Relaxed surfaces of ZrMoN (P4/nmm)

Miller indices refer to the conventional cell with roughly a = 3.2 Å, c = 7.8 Å. A slab's termination, or an adsorbate's site, needn't be the most stable one. Unless it was free, the lattice is the bulk crystal's, which may come from another functional.

A (001) slab with H added as an adsorbate (HMo8N8Zr8), relaxed in RPBE with the first 12 atoms held:
25
Lattice="6.4813 0 0 0 6.4813 0 0 0 20.7289" pbc="T T F"
N 0.81 0.81 6.224
N 4.051 0.81 6.224
N 0.81 4.051 6.224
N 4.051 4.051 6.224
Zr 2.431 2.431 6.483
Zr 5.671 2.431 6.483
Zr 2.431 5.671 6.483
Zr 5.671 5.671 6.483
Mo 0.81 0.81 8.451
Mo 4.051 0.81 8.451
Mo 0.81 4.051 8.451
Mo 4.051 4.051 8.451
Mo 2.426 2.426 9.761
Mo 5.675 2.426 9.761
Mo 2.426 5.675 9.761
Mo 5.675 5.675 9.761
Zr 4.051 4.051 11.727
Zr 4.051 0.81 11.754
Zr 0.81 4.051 11.754
Zr 0.81 0.81 12.014
N 2.438 2.438 11.958
N 5.663 2.438 11.958
N 2.438 5.663 11.958
N 5.663 5.663 11.958
H 0.81 0.81 13.932

A (001) slab with H added as an adsorbate (HMo8N8Zr8), relaxed in RPBE with the first 12 atoms held:
25
Lattice="6.4813 0 0 0 6.4813 0 0 0 20.7289" pbc="T T F"
N 0.81 0.81 6.224
N 4.051 0.81 6.224
N 0.81 4.051 6.224
N 4.051 4.051 6.224
Zr 2.431 2.431 6.483
Zr 5.671 2.431 6.483
Zr 2.431 5.671 6.483
Zr 5.671 5.671 6.483
Mo 0.81 0.81 8.451
Mo 4.051 0.81 8.451
Mo 0.81 4.051 8.451
Mo 4.051 4.051 8.451
Mo 2.43 2.431 9.75
Mo 5.671 2.431 9.792
Mo 2.43 5.671 9.792
Mo 5.671 5.671 9.835
Zr 0.84 0.841 11.724
Zr 4.019 0.841 11.724
Zr 0.84 4.02 11.724
Zr 4.019 4.02 11.724
N 2.43 2.431 11.974
N 5.67 2.431 12.037
N 2.43 5.671 12.037
N 5.671 5.671 12.237
H 5.666 5.671 13.269
